Relaxed crystal structures

TlAsSe3 (R3m), relaxed in r2SCAN+rVV10:
{"group": "R3m", "cell": {"a": 3.94, "c": 27.581}, "sites": [["As", "3a", 0, 0, 0], ["Tl", "3a", 0, 0, 0.2036], ["Se", "3a", 0, 0, 0.383], ["Se", "3a", 0, 0, 0.606], ["Se", "3a", 0, 0, 0.8172]]}
